Relaxed crystal structures

ReAsTe (Pmn21), no spin, relaxed in r2SCAN:
{"group": "Pmn2_1", "cell": {"a": 3.273, "b": 5.676, "c": 6.479}, "sites": [["Re", "2a", 0, 0.7659, 0.006], ["As", "2a", 0, 0.9469, 0.3522], ["Te", "2a", 0, 0.576, 0.6327]]}

ZrPtAs (F-43m), no spin, relaxed in r2SCAN:
{"group": "F-43m", "cell": {"a": 6.239}, "sites": [["Zr", "4a", 0, 0, 0], ["As", "4b", 0.5, 0.5, 0.5], ["Pt", "4c", 0.25, 0.25, 0.25]]}

ScPtAs (F-43m), no spin, relaxed in r2SCAN:
{"group": "F-43m", "cell": {"a": 6.131}, "sites": [["Sc", "4a", 0, 0, 0], ["As", "4b", 0.5, 0.5, 0.5], ["Pt", "4c", 0.25, 0.25, 0.25]]}
